Relaxed structures from a DFT study of WF6 adsorbed on bare W(110)

They can include metastable forms and reference structures, such as a clean host or a free molecule. Learned potentials proposed many of the starting structures, and made any amorphous part.

A slab (F6W65), relaxed in r2SCAN+rVV10 with the first 32 atoms held:
71
Lattice="10.9511 0 0 -3.6504 10.3248 0 0 0 28" pbc="T T F"
W 0.913 1.291 5
W 3.65 1.291 5
W 6.388 1.291 5
W 9.126 1.291 5
W 0 3.872 5
W 2.738 3.872 5
W 5.476 3.872 5
W 8.213 3.872 5
W -0.913 6.453 5
W 1.825 6.453 5
W 4.563 6.453 5
W 7.301 6.453 5
W -1.825 9.034 5
W 0.913 9.034 5
W 3.65 9.034 5
W 6.388 9.034 5
W 0 0 7.235
W 2.738 0 7.235
W 5.476 0 7.235
W 8.213 0 7.235
W -0.913 2.581 7.235
W 1.825 2.581 7.235
W 4.563 2.581 7.235
W 7.301 2.581 7.235
W -1.825 5.162 7.235
W 0.913 5.162 7.235
W 3.65 5.162 7.235
W 6.388 5.162 7.235
W -2.738 7.744 7.235
W 0 7.744 7.235
W 2.738 7.744 7.235
W 5.476 7.744 7.235
W 0.9 1.298 9.483
W 3.637 1.3 9.479
W 6.386 1.29 9.473
W 9.124 1.286 9.468
W 0.017 3.859 9.498
W 2.727 3.881 9.483
W 5.477 3.871 9.47
W 8.226 3.863 9.483
W -0.901 6.444 9.483
W 1.828 6.456 9.467
W 4.566 6.452 9.479
W 7.304 6.451 9.473
W -1.824 9.033 9.47
W 0.912 9.037 9.473
W 3.651 9.033 9.479
W 6.39 9.031 9.48
W 5.475 0 11.635
W 8.203 0 11.627
W 4.585 2.59 11.608
W 7.287 2.57 11.613
W 3.67 5.171 11.62
W 6.391 5.163 11.637
W 9.091 5.187 11.603
W -2.738 7.74 11.637
W 5.481 7.739 11.639
W 0.005 7.76 11.612
W 2.734 7.753 11.627
W -0.914 10.301 11.608
W 7.299 10.303 11.62
W -0.901 2.548 11.739
W 0.947 5.162 11.74
W 1.776 2.616 11.77
F 2.438 2.146 13.713
F 9.852 3.06 13.761
F 0.395 5.174 13.761
W 0.848 3.268 14.374
F 0.576 1.624 15.146
F 2.306 4.073 15.147
F -0.17 3.987 15.772

A slab (F6W65), relaxed in r2SCAN+rVV10 with the first 32 atoms held:
71
Lattice="10.9511 0 0 -3.6504 10.3248 0 0 0 28" pbc="T T F"
W 0.913 1.291 5
W 3.65 1.291 5
W 6.388 1.291 5
W 9.126 1.291 5
W 0 3.872 5
W 2.738 3.872 5
W 5.476 3.872 5
W 8.213 3.872 5
W -0.913 6.453 5
W 1.825 6.453 5
W 4.563 6.453 5
W 7.301 6.453 5
W -1.825 9.034 5
W 0.913 9.034 5
W 3.65 9.034 5
W 6.388 9.034 5
W 0 0 7.235
W 2.738 0 7.235
W 5.476 0 7.235
W 8.213 0 7.235
W -0.913 2.581 7.235
W 1.825 2.581 7.235
W 4.563 2.581 7.235
W 7.301 2.581 7.235
W -1.825 5.162 7.235
W 0.913 5.162 7.235
W 3.65 5.162 7.235
W 6.388 5.162 7.235
W -2.738 7.744 7.235
W 0 7.744 7.235
W 2.738 7.744 7.235
W 5.476 7.744 7.235
W 0.906 1.292 9.475
W 3.649 1.287 9.469
W 6.381 1.298 9.479
W 9.123 1.294 9.471
W -0.004 3.874 9.472
W 2.744 3.86 9.473
W 5.459 3.881 9.492
W 8.195 3.881 9.488
W 1.843 6.442 9.479
W 4.575 6.439 9.493
W -0.907 6.452 9.47
W 7.307 6.456 9.471
W -1.823 9.035 9.483
W 0.919 9.029 9.474
W 3.648 9.037 9.47
W 6.384 9.038 9.479
W -0.005 0.013 11.641
W 8.212 0.024 11.634
W 1.799 2.566 11.624
W 7.327 2.601 11.624
W 10.032 2.588 11.635
W -1.801 5.182 11.629
W 0.907 5.152 11.62
W 0.005 7.733 11.635
W -2.724 7.76 11.618
W 2.739 7.758 11.618
W 5.476 7.788 11.605
W -0.918 10.311 11.612
W 1.84 10.305 11.614
W 4.508 2.578 11.711
W 6.437 5.186 11.746
W 3.644 5.14 11.756
F 4.957 1.999 13.665
F 3.681 5.458 13.809
F 6.32 5.481 13.794
W 5.031 3.978 14.263
F 6.568 3.193 14.946
F 3.55 3.237 15.077
F 5.05 5.079 15.775

A slab (F6W65), relaxed in r2SCAN+rVV10 with the first 32 atoms held:
71
Lattice="10.9511 0 0 -3.6504 10.3248 0 0 0 28" pbc="T T F"
W 0.913 1.291 5
W 3.65 1.291 5
W 6.388 1.291 5
W 9.126 1.291 5
W 0 3.872 5
W 2.738 3.872 5
W 5.476 3.872 5
W 8.213 3.872 5
W -0.913 6.453 5
W 1.825 6.453 5
W 4.563 6.453 5
W 7.301 6.453 5
W -1.825 9.034 5
W 0.913 9.034 5
W 3.65 9.034 5
W 6.388 9.034 5
W 0 0 7.235
W 2.738 0 7.235
W 5.476 0 7.235
W 8.213 0 7.235
W -0.913 2.581 7.235
W 1.825 2.581 7.235
W 4.563 2.581 7.235
W 7.301 2.581 7.235
W -1.825 5.162 7.235
W 0.913 5.162 7.235
W 3.65 5.162 7.235
W 6.388 5.162 7.235
W -2.738 7.744 7.235
W 0 7.744 7.235
W 2.738 7.744 7.235
W 5.476 7.744 7.235
W 0.934 1.318 9.451
W 3.671 1.284 9.467
W 6.412 1.273 9.484
W 9.146 1.286 9.485
W -0.012 3.881 9.468
W 2.739 3.868 9.478
W 5.482 3.86 9.469
W 8.212 3.874 9.475
W 1.802 6.447 9.455
W 4.519 6.443 9.464
W -0.939 6.471 9.478
W 7.277 6.464 9.481
W -1.837 9.048 9.478
W 0.939 9.016 9.488
W 3.669 9.018 9.493
W 6.391 9.036 9.473
W 2.796 0.014 11.611
W 5.495 0.023 11.617
W -0.922 2.638 11.619
W 1.844 2.603 11.595
W 4.579 2.575 11.635
W 7.311 2.571 11.634
W 3.624 5.133 11.59
W 6.387 5.103 11.616
W 0.886 5.165 11.609
W 9.106 5.176 11.627
W -0.025 7.741 11.611
W 0.073 0.093 11.669
W 5.416 7.654 11.667
W 8.17 7.775 11.744
W 4.619 10.315 11.741
W 2.675 7.723 11.851
F 2.689 7.838 13.725
W 6.39 9.036 13.711
F 5.329 7.377 13.837
F 0.24 0.312 13.863
F 8.013 7.889 13.897
F 4.764 10.167 13.905
F 6.391 9.037 15.622

A slab (F6W65), relaxed in rev-vdW-DF2 with the first 32 atoms held:
71
Lattice="10.9873 0 0 -3.6624 10.3589 0 0 0 28.0924" pbc="T T F"
W 0.916 1.295 5.016
W 3.662 1.295 5.016
W 6.409 1.295 5.016
W 9.156 1.295 5.016
W 0 3.885 5.016
W 2.747 3.885 5.016
W 5.494 3.885 5.016
W 8.24 3.885 5.016
W -0.916 6.474 5.016
W 1.831 6.474 5.016
W 4.578 6.474 5.016
W 7.325 6.474 5.016
W -1.831 9.064 5.016
W 0.916 9.064 5.016
W 3.662 9.064 5.016
W 6.409 9.064 5.016
W 0 0 7.259
W 2.747 0 7.259
W 5.494 0 7.259
W 8.24 0 7.259
W -0.916 2.59 7.259
W 1.831 2.59 7.259
W 4.578 2.59 7.259
W 7.325 2.59 7.259
W -1.831 5.179 7.259
W 0.916 5.179 7.259
W 3.662 5.179 7.259
W 6.409 5.179 7.259
W -2.747 7.77 7.259
W 0 7.77 7.259
W 2.747 7.77 7.259
W 5.494 7.77 7.259
W 0.914 1.292 9.497
W 3.651 1.302 9.512
W 6.394 1.305 9.506
W 9.153 1.294 9.501
W 0.012 3.874 9.509
W 2.765 3.871 9.525
W 5.482 3.893 9.512
W 8.243 3.885 9.498
W -0.912 6.472 9.501
W 1.845 6.466 9.509
W 4.58 6.477 9.497
W 7.328 6.473 9.507
W -1.829 9.062 9.508
W 0.916 9.062 9.498
W 3.662 9.067 9.501
W 6.411 9.063 9.507
W 7.346 2.602 11.638
W 10.059 2.578 11.645
W 0.883 5.203 11.629
W 2.754 7.785 11.645
W 1.827 10.335 11.638
W 8.241 0 11.668
W -1.829 5.181 11.67
W 6.431 5.191 11.655
W -2.741 7.765 11.672
W 0 7.766 11.67
W 5.491 7.782 11.662
W -0.919 10.334 11.655
W 7.312 10.358 11.663
W 1.846 2.558 11.77
W 4.528 2.625 11.805
W 3.697 5.176 11.77
F 5.197 2.151 13.753
F 1.643 3.05 13.813
F 3.166 5.203 13.813
W 3.599 3.282 14.442
F 3.34 1.624 15.223
F 5.076 4.079 15.223
F 2.566 4.013 15.84

A slab (F6W65), relaxed in vdW-DF2 with the first 32 atoms held:
71
Lattice="11.2424 0 0 -3.7475 10.5994 0 0 0 28.7448" pbc="T T F"
W 0.937 1.325 5.133
W 3.747 1.325 5.133
W 6.558 1.325 5.133
W 9.369 1.325 5.133
W 0 3.975 5.133
W 2.811 3.975 5.133
W 5.622 3.975 5.133
W 8.431 3.975 5.133
W -0.937 6.625 5.133
W 1.873 6.625 5.133
W 4.684 6.625 5.133
W 7.495 6.625 5.133
W -1.874 9.274 5.133
W 0.937 9.274 5.133
W 3.747 9.274 5.133
W 6.558 9.274 5.133
W 0 0 7.428
W 2.811 0 7.428
W 5.622 0 7.428
W 8.431 0 7.428
W -0.937 2.65 7.428
W 1.873 2.65 7.428
W 4.684 2.65 7.428
W 7.495 2.65 7.428
W -1.874 5.299 7.428
W 0.937 5.299 7.428
W 3.747 5.299 7.428
W 6.558 5.299 7.428
W -2.811 7.95 7.428
W 0 7.95 7.428
W 2.811 7.95 7.428
W 5.622 7.95 7.428
W 0.935 1.322 9.721
W 3.734 1.335 9.739
W 6.54 1.338 9.733
W 9.366 1.323 9.725
W 0.014 3.963 9.734
W 5.607 3.984 9.739
W 8.434 3.974 9.722
W -0.934 6.623 9.725
W 1.889 6.615 9.734
W 4.687 6.627 9.721
W 7.499 6.624 9.731
W -1.872 9.271 9.732
W 0.938 9.272 9.722
W 3.748 9.278 9.725
W 6.559 9.274 9.73
W 2.832 3.959 9.753
W 8.432 0 11.943
W 10.292 2.636 11.92
W 7.524 2.668 11.91
W -1.869 5.302 11.945
W 0.9 5.326 11.901
W 6.586 5.317 11.925
W -2.804 7.945 11.95
W -0.001 7.945 11.945
W 2.819 7.967 11.92
W 5.619 7.966 11.937
W -0.944 10.568 11.925
W 1.866 10.566 11.91
W 7.478 10.596 11.938
W 1.882 2.611 12.046
W 3.787 5.305 12.046
W 4.631 2.688 12.099
F 5.346 2.183 14.078
F 1.752 3.058 14.153
F 3.322 5.279 14.153
W 3.727 3.327 14.844
F 3.48 1.632 15.627
F 5.243 4.125 15.627
F 2.642 4.095 16.227

A slab (F6W65), relaxed in rev-vdW-DF2 with the first 32 atoms held:
71
Lattice="10.9873 0 0 -3.6624 10.3589 0 0 0 28.0924" pbc="T T F"
W 0.916 1.295 5.016
W 3.662 1.295 5.016
W 6.409 1.295 5.016
W 9.156 1.295 5.016
W 0 3.885 5.016
W 2.747 3.885 5.016
W 5.494 3.885 5.016
W 8.24 3.885 5.016
W -0.916 6.474 5.016
W 1.831 6.474 5.016
W 4.578 6.474 5.016
W 7.325 6.474 5.016
W -1.831 9.064 5.016
W 0.916 9.064 5.016
W 3.662 9.064 5.016
W 6.409 9.064 5.016
W 0 0 7.259
W 2.747 0 7.259
W 5.494 0 7.259
W 8.24 0 7.259
W -0.916 2.59 7.259
W 1.831 2.59 7.259
W 4.578 2.59 7.259
W 7.325 2.59 7.259
W -1.831 5.179 7.259
W 0.916 5.179 7.259
W 3.662 5.179 7.259
W 6.409 5.179 7.259
W -2.747 7.77 7.259
W 0 7.77 7.259
W 2.747 7.77 7.259
W 5.494 7.77 7.259
W 0.896 1.299 9.499
W 3.644 1.267 9.48
W 6.392 1.302 9.516
W 9.134 1.312 9.514
W -0.008 3.886 9.502
W 2.763 3.87 9.51
W 5.492 3.881 9.501
W 8.231 3.893 9.519
W -0.904 6.471 9.515
W 1.857 6.455 9.501
W 4.596 6.467 9.504
W 7.353 6.502 9.493
W 0.927 9.049 9.502
W -1.835 9.068 9.515
W 3.666 9.064 9.501
W 6.41 9.075 9.5
W 1.77 2.575 11.649
W 5.491 7.821 11.649
W -0.93 10.344 11.632
W 8.236 0.014 11.664
W 4.515 2.494 11.706
W 10.046 2.611 11.666
W -1.745 5.189 11.699
W 0.955 5.174 11.655
W 6.442 5.245 11.681
W 0.077 7.786 11.65
W 2.772 7.752 11.659
W 8.213 7.807 11.691
W 1.843 10.308 11.656
W 7.322 10.352 11.672
W 7.275 2.613 11.781
W 3.708 5.15 11.778
F -2.018 6.632 13.293
W 5.486 3.88 13.766
F 4.341 2.255 13.917
F 6.625 5.505 13.878
F 7.125 2.733 13.959
F 3.858 5.044 13.957
F 5.489 3.887 15.691

A slab (F6W65), relaxed in vdW-DF2 with the first 32 atoms held:
71
Lattice="11.2424 0 0 -3.7475 10.5994 0 0 0 28.7448" pbc="T T F"
W 0.937 1.325 5.133
W 3.747 1.325 5.133
W 6.558 1.325 5.133
W 9.369 1.325 5.133
W 0 3.975 5.133
W 2.811 3.975 5.133
W 5.622 3.975 5.133
W 8.431 3.975 5.133
W -0.937 6.625 5.133
W 1.873 6.625 5.133
W 4.684 6.625 5.133
W 7.495 6.625 5.133
W -1.874 9.274 5.133
W 0.937 9.274 5.133
W 3.747 9.274 5.133
W 6.558 9.274 5.133
W 0 0 7.428
W 2.811 0 7.428
W 5.622 0 7.428
W 8.431 0 7.428
W -0.937 2.65 7.428
W 1.873 2.65 7.428
W 4.684 2.65 7.428
W 7.495 2.65 7.428
W -1.874 5.299 7.428
W 0.937 5.299 7.428
W 3.747 5.299 7.428
W 6.558 5.299 7.428
W -2.811 7.95 7.428
W 0 7.95 7.428
W 2.811 7.95 7.428
W 5.622 7.95 7.428
W 0.916 1.33 9.723
W 3.728 1.296 9.702
W 6.539 1.334 9.74
W 9.345 1.343 9.738
W -0.008 3.977 9.725
W 2.828 3.96 9.735
W 5.619 3.971 9.728
W 8.421 3.983 9.746
W -0.926 6.621 9.743
W 1.902 6.603 9.724
W 4.703 6.616 9.727
W 7.524 6.653 9.72
W -1.879 9.278 9.743
W 0.948 9.258 9.726
W 3.751 9.275 9.723
W 6.558 9.286 9.723
W 8.427 0.015 11.939
W 1.808 2.632 11.92
W 10.275 2.674 11.941
W 0.979 5.293 11.93
W 2.839 7.933 11.933
W 0.091 7.974 11.923
W 5.62 8.004 11.921
W 1.884 10.55 11.928
W -0.951 10.584 11.905
W 7.493 10.591 11.948
W 4.619 2.55 11.986
W -1.781 5.296 11.974
W 6.583 5.36 11.959
W 8.391 8.002 11.969
W 7.449 2.666 12.055
W 3.784 5.277 12.051
F -2.082 6.782 13.589
W 5.605 3.967 14.105
F 6.769 5.623 14.213
F 4.437 2.31 14.257
F 7.279 2.797 14.288
F 3.944 5.154 14.284
F 5.606 3.972 16.065
